Relaxed surfaces of Sc2Rh5CuB2 (P4/mbm)

Miller indices refer to the conventional cell with roughly a = 9.2 Å, c = 3.0 Å. A slab's termination, or an adsorbate's site, needn't be the most stable one. Unless it was free, the lattice is the bulk crystal's, which may come from another functional.

A (110) slab with CO added as an adsorbate (16 B, 1 C, 8 Cu, 1 O, 40 Rh and 16 Sc atoms), relaxed in HSE06+D4 with the first 54 atoms held:
82
Lattice="6.0982 0 0 0 13.033 0 0 0 27.933" pbc="T T F"
Cu 0 0.019 6.271
Cu 3.049 0.019 6.271
Sc 0 3.236 7.308
Sc 3.049 3.236 7.308
Rh 1.525 11.167 7.264
Rh 4.574 11.167 7.264
Rh 1.525 8.262 7.361
Rh 4.574 8.262 7.361
B 0 9.696 7.639
B 3.049 9.696 7.639
Rh 1.525 0.976 8.023
Rh 4.574 0.976 8.023
Rh 1.525 5.608 8.03
Rh 4.574 5.608 8.03
B 0 1.607 9.45
B 3.049 1.607 9.45
Rh 1.525 3.271 9.439
Rh 4.574 3.271 9.439
B 0 4.954 9.369
B 3.049 4.954 9.369
Rh 1.525 9.768 9.51
Rh 4.574 9.768 9.51
Sc 0 12.033 9.474
Sc 3.049 12.033 9.474
Sc 0 7.511 9.563
Sc 3.049 7.511 9.563
Rh 1.525 0.952 10.824
Rh 4.574 0.952 10.824
Rh 1.525 5.549 10.855
Rh 4.574 5.549 10.855
B 0 9.8 11.098
B 3.049 9.8 11.098
Sc 0 3.278 11.741
Sc 3.049 3.278 11.741
Rh 1.525 8.413 11.839
Rh 4.574 8.413 11.839
Rh 1.525 11.181 11.797
Rh 4.574 11.181 11.797
Cu 0 0.015 12.719
Cu 3.049 0.015 12.719
Cu 0 6.531 12.714
Cu 3.049 6.531 12.714
Rh 1.525 1.896 13.594
Rh 4.574 1.896 13.594
Rh 1.525 4.664 13.636
Rh 4.574 4.664 13.636
Sc 0 9.794 13.692
Sc 3.049 9.794 13.692
B 0 3.283 14.335
B 3.049 3.283 14.335
Rh 1.525 7.468 14.608
Rh 4.574 7.468 14.608
Rh 1.525 12.066 14.578
Rh 4.574 12.066 14.578
Sc 0.002 0.992 15.817
Sc 3.049 0.992 15.818
Rh 4.574 3.247 15.881
Rh 1.526 3.254 15.883
Sc 3.051 5.524 15.873
Sc 6.097 5.523 15.872
B 0 8.105 15.948
B 3.05 8.108 15.944
Rh 1.524 9.776 15.957
Rh 4.574 9.797 15.97
B 0.02 11.449 15.971
B 3.03 11.449 15.972
Rh 1.524 12.119 17.321
Rh 1.527 7.478 17.358
Rh 4.572 7.487 17.355
Rh 4.574 12.109 17.399
B 0.024 3.247 17.663
B 3.027 3.245 17.662
Rh 1.526 1.791 18.018
Sc 3.047 9.7 18.05
Rh 4.576 1.822 18.057
Rh 1.526 4.706 18.067
Rh 4.573 4.672 18.067
Sc 0.002 9.697 18.05
C 4.571 12.893 19.112
Cu 3.065 6.594 19.166
Cu 6.085 6.595 19.161
O 4.569 0.139 20.241

A (110) slab with CO added as an adsorbate (16 B, 1 C, 8 Cu, 1 O, 40 Rh and 16 Sc atoms), relaxed in r2SCAN with the first 42 atoms held:
82
Lattice="6.0982 0 0 0 13.033 0 0 0 27.933" pbc="T T F"
Cu 0 0.019 6.271
Cu 3.049 0.019 6.271
Sc 0 3.236 7.308
Sc 3.049 3.236 7.308
Rh 1.525 11.167 7.264
Rh 4.574 11.167 7.264
Rh 1.525 8.262 7.361
Rh 4.574 8.262 7.361
B 0 9.696 7.639
B 3.049 9.696 7.639
Rh 1.525 0.976 8.023
Rh 4.574 0.976 8.023
Rh 1.525 5.608 8.03
Rh 4.574 5.608 8.03
B 0 1.607 9.45
B 3.049 1.607 9.45
Rh 1.525 3.271 9.439
Rh 4.574 3.271 9.439
B 0 4.954 9.369
B 3.049 4.954 9.369
Rh 1.525 9.768 9.51
Rh 4.574 9.768 9.51
Sc 0 12.033 9.474
Sc 3.049 12.033 9.474
Sc 0 7.511 9.563
Sc 3.049 7.511 9.563
Rh 1.525 0.952 10.824
Rh 4.574 0.952 10.824
Rh 1.525 5.549 10.855
Rh 4.574 5.549 10.855
B 0 9.8 11.098
B 3.049 9.8 11.098
Sc 0 3.278 11.741
Sc 3.049 3.278 11.741
Rh 1.525 8.413 11.839
Rh 4.574 8.413 11.839
Rh 1.525 11.181 11.797
Rh 4.574 11.181 11.797
Cu 0 0.015 12.719
Cu 3.049 0.015 12.719
Cu 0 6.531 12.714
Cu 3.049 6.531 12.714
Rh 1.525 1.892 13.613
Rh 4.574 1.893 13.606
Rh 1.525 4.662 13.631
Rh 4.574 4.664 13.634
Sc 3.052 9.808 13.687
Sc 6.096 9.808 13.687
B 3.051 3.278 14.329
B 6.097 3.278 14.329
Rh 1.525 7.477 14.603
Rh 4.574 7.499 14.601
Rh 1.525 12.087 14.572
Rh 4.573 12.106 14.63
Sc 0.003 1.015 15.888
Sc 3.048 1.015 15.893
Rh 1.525 3.268 15.935
Rh 4.574 3.257 15.931
Sc 3.051 5.526 15.921
Sc 6.097 5.526 15.922
B 0.001 8.129 15.975
B 3.049 8.129 15.975
Rh 1.525 9.793 15.993
Rh 4.574 9.82 16.019
B 0.025 11.468 16.022
B 3.025 11.469 16.023
Rh 1.526 7.494 17.409
Rh 4.574 7.502 17.403
Rh 1.525 12.137 17.379
Rh 4.576 12.122 17.476
B 0.024 3.252 17.775
B 3.026 3.25 17.776
Rh 1.525 1.794 18.106
Sc 0.006 9.711 18.131
Sc 3.044 9.715 18.131
Rh 4.576 1.825 18.16
Rh 1.525 4.72 18.154
Rh 4.573 4.685 18.153
Cu 3.068 6.573 19.179
Cu 6.081 6.573 19.179
C 4.589 12.935 19.204
O 4.599 0.078 20.363

A (110) slab with CO added as an adsorbate (16 B, 1 C, 8 Cu, 1 O, 40 Rh and 16 Sc atoms), relaxed in r2SCAN with the first 42 atoms held:
82
Lattice="6.0982 0 0 0 13.033 0 0 0 27.933" pbc="T T F"
Cu 0 0.019 6.271
Cu 3.049 0.019 6.271
Sc 0 3.236 7.308
Sc 3.049 3.236 7.308
Rh 1.525 11.167 7.264
Rh 4.574 11.167 7.264
Rh 1.525 8.262 7.361
Rh 4.574 8.262 7.361
B 0 9.696 7.639
B 3.049 9.696 7.639
Rh 1.525 0.976 8.023
Rh 4.574 0.976 8.023
Rh 1.525 5.608 8.03
Rh 4.574 5.608 8.03
B 0 1.607 9.45
B 3.049 1.607 9.45
Rh 1.525 3.271 9.439
Rh 4.574 3.271 9.439
B 0 4.954 9.369
B 3.049 4.954 9.369
Rh 1.525 9.768 9.51
Rh 4.574 9.768 9.51
Sc 0 12.033 9.474
Sc 3.049 12.033 9.474
Sc 0 7.511 9.563
Sc 3.049 7.511 9.563
Rh 1.525 0.952 10.824
Rh 4.574 0.952 10.824
Rh 1.525 5.549 10.855
Rh 4.574 5.549 10.855
B 0 9.8 11.098
B 3.049 9.8 11.098
Sc 0 3.278 11.741
Sc 3.049 3.278 11.741
Rh 1.525 8.413 11.839
Rh 4.574 8.413 11.839
Rh 1.525 11.181 11.797
Rh 4.574 11.181 11.797
Cu 0 0.015 12.719
Cu 3.049 0.015 12.719
Cu 0 6.531 12.714
Cu 3.049 6.531 12.714
Rh 1.525 1.897 13.589
Rh 4.574 1.898 13.585
Rh 1.525 4.668 13.614
Rh 4.574 4.663 13.614
Sc 0.001 9.808 13.701
Sc 3.048 9.808 13.701
B 0.003 3.285 14.317
B 3.047 3.285 14.317
Rh 1.525 7.5 14.597
Rh 4.574 7.481 14.603
Rh 4.574 12.063 14.57
Rh 1.525 12.096 14.664
Sc 3.06 1.02 15.838
Sc 6.088 1.02 15.838
Rh 1.525 3.268 15.906
Rh 4.574 3.269 15.908
Sc 0 5.514 15.892
Sc 3.05 5.514 15.892
B 3.053 8.123 15.972
B 6.094 8.123 15.971
Rh 4.574 9.788 16.036
Rh 1.525 9.797 16.053
B 3.073 11.468 16.056
B 6.074 11.468 16.055
Rh 1.525 7.436 17.389
Rh 4.574 7.456 17.41
Rh 4.574 12.181 17.353
Rh 1.524 12.135 17.504
B 3.053 3.224 17.764
B 6.094 3.224 17.764
Rh 1.525 1.791 18.051
Rh 4.574 1.781 18.059
Rh 1.525 4.678 18.139
Rh 4.574 4.68 18.139
Sc 0.012 9.554 18.212
Sc 3.036 9.554 18.213
C 1.524 11.361 19.134
Cu 0.006 6.52 19.175
Cu 3.043 6.52 19.175
O 1.524 10.356 19.853

A (311) slab (20 B, 10 Cu, 50 Rh and 20 Sc atoms), relaxed in r2SCAN:
100
Lattice="9.707 0 0 -2.8733 12.6628 0 0 0 25.4245" pbc="T T F"
Rh 2.857 12.284 7.805
B 1.362 3.972 8.093
Sc -0.245 7.451 8.104
Rh 2.262 2.157 8.22
Sc 4.565 9.557 8.254
Cu 6.783 6.042 8.432
Rh -0.567 4.795 8.464
Rh 1.897 6.017 8.547
B 6.663 1.246 8.571
Rh 7.018 8.695 8.559
B 6.911 10.75 8.579
Cu 0.458 12.319 8.571
Rh 5.373 12.269 8.591
Rh 6.782 3.365 8.713
Sc 3.993 4.015 8.747
Sc -0.27 1.99 8.771
Rh 4.39 7.01 8.828
B 2.585 8.076 8.965
Rh 1.827 10.067 8.97
Rh 4.823 1.512 9.61
Rh -1.825 12.33 9.575
B 0.398 5.834 10.058
Sc -0.88 9.87 10.061
Rh 1.39 3.885 10.201
Rh -1.497 6.893 10.442
Sc 3.483 11.689 10.363
B 5.732 3.212 10.539
Rh 0.979 7.993 10.522
Rh 6.058 10.512 10.537
B 8.893 0.041 10.612
Cu 2.452 1.56 10.648
Rh 7.328 1.627 10.639
Rh 5.733 5.339 10.722
Cu 5.875 7.918 10.659
Rh 3.504 8.926 10.814
Sc 8.41 4.089 10.95
Sc 3.014 6.063 10.987
B 1.666 10.032 11.113
Rh 0.718 11.99 11.118
Rh 3.874 3.48 11.613
Rh 0.09 1.726 11.685
B -0.581 7.85 12.149
Rh 0.4 5.91 12.208
Sc -1.892 11.797 12.289
Sc 5.329 1.067 12.415
Rh 7.292 8.916 12.531
B 4.764 5.173 12.645
Rh 5.112 12.52 12.567
Cu 1.501 3.595 12.712
Rh 6.355 3.595 12.712
Rh 0.065 9.926 12.712
Cu 4.918 9.926 12.712
B 7.946 2.017 12.78
Rh 4.725 7.333 12.858
Rh 2.544 10.936 12.894
Sc 7.381 6.123 13.009
Sc 2.021 8.056 13.135
Rh 2.602 1.28 13.216
B 0.711 12.003 13.276
Rh 2.912 5.464 13.74
Rh 8.836 3.71 13.811
Rh -0.589 7.862 14.307
B -1.537 9.821 14.311
Sc -0.011 1.127 14.438
Sc 4.3 3.101 14.474
Rh 6.333 10.927 14.61
Rh 6.976 1.851 14.702
Cu 0.551 5.63 14.776
Rh 5.382 5.563 14.786
B 3.817 7.149 14.812
Cu 3.961 11.935 14.766
B 6.978 3.978 14.885
Rh 3.779 9.341 14.888
Rh -0.85 11.86 14.902
Rh 4.5 0.297 14.982
Sc 6.354 8.164 15.061
Rh 1.612 3.305 15.224
B 2.605 1.356 15.366
Sc 1.01 9.983 15.363
Rh 7.887 5.678 15.815
Rh 1.955 7.523 15.85
Rh -1.697 9.786 16.455
B -2.456 11.777 16.46
Rh 8.32 0.18 16.596
Sc 8.716 3.175 16.678
Rh 5.928 3.825 16.712
Sc 3.273 5.2 16.653
Rh 4.464 7.583 16.834
B 2.926 9.102 16.845
Rh 1.106 1.173 16.877
B 6.046 5.944 16.853
Cu -0.329 7.534 16.853
Rh 2.818 11.157 16.865
Cu 5.927 1.148 16.992
Rh 3.57 2.395 16.96
Rh 0.74 5.033 17.205
Sc 5.271 10.296 17.17
B 1.64 3.218 17.331
Sc 0.374 12.402 17.321
Rh 6.98 7.569 17.62

A (311) slab with CO added as an adsorbate (20 B, 1 C, 10 Cu, 1 O, 50 Rh and 20 Sc atoms), relaxed in r2SCAN with the first 53 atoms held:
102
Lattice="9.707 0 0 -2.8733 12.6628 0 0 0 25.4245" pbc="T T F"
Rh 2.857 12.284 6.555
B 1.362 3.972 6.843
Sc -0.245 7.451 6.854
Rh 2.262 2.157 6.97
Sc 4.565 9.557 7.004
Rh -0.567 4.795 7.214
Cu 6.783 6.042 7.182
B 6.663 1.246 7.321
Rh 1.897 6.017 7.297
Rh 7.018 8.695 7.309
B 6.911 10.75 7.329
Cu 0.458 12.319 7.321
Rh 5.373 12.269 7.341
Sc -0.27 1.99 7.521
Rh 6.782 3.365 7.463
Sc 3.993 4.015 7.497
Rh 4.39 7.01 7.578
B 2.585 8.076 7.715
Rh 1.827 10.067 7.72
Rh -1.825 12.33 8.325
Rh 4.823 1.512 8.36
B 0.398 5.834 8.809
Sc -0.88 9.87 8.811
Rh 1.39 3.885 8.951
Sc 3.483 11.689 9.113
Rh -1.497 6.893 9.192
B 5.732 3.212 9.289
Rh 0.979 7.993 9.272
Rh 6.058 10.512 9.287
B 8.893 0.041 9.362
Cu 2.452 1.56 9.398
Rh 7.328 1.627 9.389
Cu 5.875 7.918 9.409
Rh 5.733 5.339 9.472
Rh 3.504 8.926 9.564
Sc 8.41 4.089 9.7
Sc 3.014 6.063 9.737
B 1.666 10.032 9.863
Rh 0.718 11.99 9.868
Rh 0.09 1.726 10.435
Rh 3.874 3.48 10.363
B -0.581 7.85 10.899
Rh 0.4 5.91 10.958
Sc -1.892 11.797 11.039
Sc 5.329 1.067 11.165
Rh 7.292 8.916 11.281
Rh 5.112 12.52 11.317
B 4.764 5.173 11.395
B 7.946 2.017 11.53
Cu 1.501 3.595 11.462
Rh 6.355 3.595 11.462
Rh 0.065 9.926 11.462
Cu 4.918 9.926 11.462
Rh 4.729 7.337 11.603
Rh 2.545 10.927 11.649
Sc 7.355 6.137 11.748
Sc 2.018 8.056 11.891
Rh 2.606 1.283 11.959
B 0.711 12.002 12.024
Rh 8.846 3.707 12.541
Rh 2.918 5.458 12.479
Rh -0.593 7.856 13.061
B -1.539 9.819 13.07
Sc 0.007 1.141 13.172
Sc 4.306 3.111 13.223
Rh 6.978 1.838 13.434
Rh 6.334 10.933 13.368
Cu 0.582 5.643 13.53
B 3.801 7.137 13.532
Cu 3.965 11.92 13.514
B 6.991 3.96 13.618
Rh 5.366 5.605 13.564
Rh -0.849 11.86 13.646
Rh 4.499 0.307 13.723
Rh 3.81 9.31 13.666
Sc 6.36 8.181 13.864
Rh 1.621 3.313 13.974
B 2.609 1.358 14.107
Sc 0.993 9.967 14.11
Rh 7.925 5.645 14.515
Rh 2.017 7.5 14.656
Rh -1.659 9.789 15.203
B -2.469 11.787 15.178
Rh 8.319 0.258 15.319
Sc 8.731 3.166 15.438
Rh 5.948 3.794 15.432
Sc 3.283 5.189 15.434
Rh 1.112 1.178 15.622
B 6.111 5.895 15.563
Cu -0.333 7.512 15.596
B 2.917 9.13 15.586
Rh 2.77 11.179 15.581
Cu 5.925 1.15 15.74
Rh 3.574 2.396 15.705
Rh 4.546 7.619 15.716
Rh 0.744 5.037 15.963
Sc 5.195 10.474 16.026
B 1.644 3.222 16.081
Sc 0.363 12.408 16.075
Rh 7.011 7.416 16.532
C 5.577 8.418 17.296
O 5.463 9.444 17.954

A (311) slab with CO added as an adsorbate (20 B, 1 C, 10 Cu, 1 O, 50 Rh and 20 Sc atoms), relaxed in r2SCAN with the first 53 atoms held:
102
Lattice="9.707 0 0 -2.8733 12.6628 0 0 0 25.4245" pbc="T T F"
Rh 2.857 12.284 6.555
B 1.362 3.972 6.843
Sc -0.245 7.451 6.854
Rh 2.262 2.157 6.97
Sc 4.565 9.557 7.004
Rh -0.567 4.795 7.214
Cu 6.783 6.042 7.182
B 6.663 1.246 7.321
Rh 1.897 6.017 7.297
Rh 7.018 8.695 7.309
B 6.911 10.75 7.329
Cu 0.458 12.319 7.321
Rh 5.373 12.269 7.341
Sc -0.27 1.99 7.521
Rh 6.782 3.365 7.463
Sc 3.993 4.015 7.497
Rh 4.39 7.01 7.578
B 2.585 8.076 7.715
Rh 1.827 10.067 7.72
Rh -1.825 12.33 8.325
Rh 4.823 1.512 8.36
B 0.398 5.834 8.809
Sc -0.88 9.87 8.811
Rh 1.39 3.885 8.951
Sc 3.483 11.689 9.113
Rh -1.497 6.893 9.192
B 5.732 3.212 9.289
Rh 0.979 7.993 9.272
Rh 6.058 10.512 9.287
B 8.893 0.041 9.362
Cu 2.452 1.56 9.398
Rh 7.328 1.627 9.389
Cu 5.875 7.918 9.409
Rh 5.733 5.339 9.472
Rh 3.504 8.926 9.564
Sc 8.41 4.089 9.7
Sc 3.014 6.063 9.737
B 1.666 10.032 9.863
Rh 0.718 11.99 9.868
Rh 0.09 1.726 10.435
Rh 3.874 3.48 10.363
B -0.581 7.85 10.899
Rh 0.4 5.91 10.958
Sc -1.892 11.797 11.039
Sc 5.329 1.067 11.165
Rh 7.292 8.916 11.281
Rh 5.112 12.52 11.317
B 4.764 5.173 11.395
B 7.946 2.017 11.53
Cu 1.501 3.595 11.462
Rh 6.355 3.595 11.462
Rh 0.065 9.926 11.462
Cu 4.918 9.926 11.462
Rh 4.735 7.33 11.605
Rh 2.544 10.936 11.641
Sc 7.394 6.114 11.777
Sc 2.021 8.061 11.886
Rh 2.599 1.284 11.964
B 0.712 12.009 12.028
Rh 2.905 5.467 12.483
Rh 8.835 3.701 12.566
B -1.528 9.847 13.019
Rh -0.608 7.884 13.077
Sc -0.02 1.119 13.189
Sc 4.292 3.096 13.225
Rh 6.342 10.895 13.394
Rh 6.971 1.847 13.45
Cu 0.524 5.639 13.535
Rh 5.382 5.555 13.538
B 3.821 7.138 13.541
Cu 3.956 11.921 13.512
B 6.982 3.975 13.635
Rh 3.806 9.33 13.648
Rh -0.856 11.858 13.628
Rh 4.486 0.291 13.745
Sc 6.388 8.178 13.812
Rh 1.601 3.308 13.972
B 2.596 1.352 14.118
Sc 1.022 9.979 14.133
Rh 7.857 5.664 14.625
Rh 1.959 7.52 14.582
B -2.48 11.818 15.219
Rh 8.287 0.159 15.344
Rh -1.632 9.896 15.312
Sc 8.686 3.152 15.437
Sc 3.253 5.171 15.404
Rh 5.896 3.798 15.456
Rh 4.471 7.499 15.545
Rh 1.074 1.188 15.621
B 6.011 5.902 15.648
Cu -0.325 7.537 15.6
B 2.952 9.082 15.591
Rh 2.839 11.133 15.619
Cu 5.903 1.13 15.741
Rh 3.541 2.373 15.715
Rh 0.713 5.029 15.955
Sc 5.299 10.222 15.989
B 1.616 3.222 16.08
Sc 0.269 12.331 16.082
Rh 7.006 7.717 16.348
C -2.011 9.308 17.283
O -1.806 9.744 18.359

A (311) slab with CO added as an adsorbate (20 B, 1 C, 10 Cu, 1 O, 50 Rh and 20 Sc atoms), relaxed in r2SCAN with the first 53 atoms held:
102
Lattice="9.707 0 0 -2.8733 12.6628 0 0 0 25.4245" pbc="T T F"
Rh 2.857 12.284 6.555
B 1.362 3.972 6.843
Sc -0.245 7.451 6.854
Rh 2.262 2.157 6.97
Sc 4.565 9.557 7.004
Rh -0.567 4.795 7.214
Cu 6.783 6.042 7.182
B 6.663 1.246 7.321
Rh 1.897 6.017 7.297
Rh 7.018 8.695 7.309
B 6.911 10.75 7.329
Cu 0.458 12.319 7.321
Rh 5.373 12.269 7.341
Sc -0.27 1.99 7.521
Rh 6.782 3.365 7.463
Sc 3.993 4.015 7.497
Rh 4.39 7.01 7.578
B 2.585 8.076 7.715
Rh 1.827 10.067 7.72
Rh -1.825 12.33 8.325
Rh 4.823 1.512 8.36
B 0.398 5.834 8.809
Sc -0.88 9.87 8.811
Rh 1.39 3.885 8.951
Sc 3.483 11.689 9.113
Rh -1.497 6.893 9.192
B 5.732 3.212 9.289
Rh 0.979 7.993 9.272
Rh 6.058 10.512 9.287
B 8.893 0.041 9.362
Cu 2.452 1.56 9.398
Rh 7.328 1.627 9.389
Cu 5.875 7.918 9.409
Rh 5.733 5.339 9.472
Rh 3.504 8.926 9.564
Sc 8.41 4.089 9.7
Sc 3.014 6.063 9.737
B 1.666 10.032 9.863
Rh 0.718 11.99 9.868
Rh 0.09 1.726 10.435
Rh 3.874 3.48 10.363
B -0.581 7.85 10.899
Rh 0.4 5.91 10.958
Sc -1.892 11.797 11.039
Sc 5.329 1.067 11.165
Rh 7.292 8.916 11.281
Rh 5.112 12.52 11.317
B 4.764 5.173 11.395
B 7.946 2.017 11.53
Cu 1.501 3.595 11.462
Rh 6.355 3.595 11.462
Rh 0.065 9.926 11.462
Cu 4.918 9.926 11.462
Rh 4.724 7.341 11.607
Rh 2.541 10.941 11.652
Sc 7.385 6.119 11.751
Sc 2.029 8.065 11.882
Rh 2.607 1.284 11.972
B 0.709 12.007 12.032
Rh 2.911 5.464 12.485
Rh 8.836 3.711 12.564
Rh -0.583 7.868 13.052
B -1.533 9.829 13.053
Sc -0.019 1.119 13.189
Sc 4.302 3.091 13.233
Rh 6.978 1.836 13.443
Rh 6.329 10.918 13.381
Cu 0.552 5.639 13.524
Rh 5.388 5.56 13.524
Cu 3.947 11.928 13.536
B 6.973 3.973 13.626
B 3.824 7.141 13.551
Rh -0.862 11.867 13.644
Rh 3.799 9.378 13.664
Rh 4.484 0.262 13.766
Sc 6.372 8.158 13.792
Rh 1.606 3.316 13.968
B 2.6 1.356 14.122
Sc 1.014 9.998 14.099
Rh 7.888 5.677 14.559
Rh 1.974 7.531 14.59
Rh -1.661 9.793 15.206
B -2.449 11.785 15.223
Rh 8.324 0.161 15.355
Sc 8.687 3.174 15.43
Sc 3.273 5.192 15.402
Rh 5.925 3.827 15.456
Rh 1.053 1.232 15.635
B 6.055 5.944 15.6
Cu -0.311 7.545 15.587
Rh 4.494 7.56 15.553
B 3.001 9.085 15.56
Cu 5.949 1.21 15.727
Rh 3.549 2.394 15.709
Rh 2.873 11.165 15.747
Rh 0.732 5.051 15.948
Sc 5.392 10.217 15.979
B 1.632 3.247 16.081
Sc 0.147 12.377 16.133
Rh 7.006 7.578 16.364
C 2.04 11.392 17.342
O 1.17 11.614 18.123

A (311) slab with CO added as an adsorbate (20 B, 1 C, 10 Cu, 1 O, 50 Rh and 20 Sc atoms), relaxed in r2SCAN with the first 53 atoms held:
102
Lattice="9.707 0 0 -2.8733 12.6628 0 0 0 25.4245" pbc="T T F"
Rh 2.857 12.284 6.555
B 1.362 3.972 6.843
Sc -0.245 7.451 6.854
Rh 2.262 2.157 6.97
Sc 4.565 9.557 7.004
Rh -0.567 4.795 7.214
Cu 6.783 6.042 7.182
B 6.663 1.246 7.321
Rh 1.897 6.017 7.297
Rh 7.018 8.695 7.309
B 6.911 10.75 7.329
Cu 0.458 12.319 7.321
Rh 5.373 12.269 7.341
Sc -0.27 1.99 7.521
Rh 6.782 3.365 7.463
Sc 3.993 4.015 7.497
Rh 4.39 7.01 7.578
B 2.585 8.076 7.715
Rh 1.827 10.067 7.72
Rh -1.825 12.33 8.325
Rh 4.823 1.512 8.36
B 0.398 5.834 8.809
Sc -0.88 9.87 8.811
Rh 1.39 3.885 8.951
Sc 3.483 11.689 9.113
Rh -1.497 6.893 9.192
B 5.732 3.212 9.289
Rh 0.979 7.993 9.272
Rh 6.058 10.512 9.287
B 8.893 0.041 9.362
Cu 2.452 1.56 9.398
Rh 7.328 1.627 9.389
Cu 5.875 7.918 9.409
Rh 5.733 5.339 9.472
Rh 3.504 8.926 9.564
Sc 8.41 4.089 9.7
Sc 3.014 6.063 9.737
B 1.666 10.032 9.863
Rh 0.718 11.99 9.868
Rh 0.09 1.726 10.435
Rh 3.874 3.48 10.363
B -0.581 7.85 10.899
Rh 0.4 5.91 10.958
Sc -1.892 11.797 11.039
Sc 5.329 1.067 11.165
Rh 7.292 8.916 11.281
Rh 5.112 12.52 11.317
B 4.764 5.173 11.395
B 7.946 2.017 11.53
Cu 1.501 3.595 11.462
Rh 6.355 3.595 11.462
Rh 0.065 9.926 11.462
Cu 4.918 9.926 11.462
Rh 4.722 7.343 11.609
Sc 7.381 6.12 11.749
Rh 2.541 10.942 11.654
Sc 2.03 8.063 11.878
Rh 2.609 1.285 11.969
B 0.708 12.005 12.027
Rh 2.912 5.465 12.488
Rh 8.837 3.712 12.562
Rh -0.586 7.863 13.051
B -1.539 9.828 13.054
Sc -0.013 1.124 13.189
Sc 4.306 3.097 13.228
Rh 6.982 1.836 13.443
Rh 6.331 10.928 13.372
Cu 0.551 5.635 13.523
Rh 5.389 5.562 13.525
B 6.977 3.972 13.628
B 3.826 7.144 13.555
Cu 3.948 11.926 13.557
Rh 3.782 9.383 13.667
Rh -0.854 11.862 13.651
Rh 4.496 0.268 13.751
Sc 6.366 8.161 13.795
Rh 1.613 3.318 13.971
B 2.603 1.364 14.112
Sc 0.989 9.963 14.102
Rh 7.889 5.681 14.558
Rh 1.971 7.518 14.59
Rh -1.681 9.789 15.205
B -2.443 11.787 15.223
Rh 8.332 0.186 15.362
Sc 8.707 3.178 15.428
Sc 3.286 5.194 15.41
Rh 5.931 3.83 15.456
Rh 1.087 1.212 15.632
B 6.052 5.944 15.598
Cu -0.317 7.544 15.59
Rh 4.488 7.577 15.56
B 2.971 9.086 15.561
Cu 5.948 1.204 15.728
Rh 3.565 2.398 15.706
Rh 2.816 11.171 15.779
Sc 5.341 10.262 15.929
Rh 0.745 5.049 15.95
B 1.64 3.239 16.083
Sc 0.291 12.402 16.055
Rh 6.998 7.569 16.368
C 2.384 11.216 17.568
O 2.124 11.184 18.697
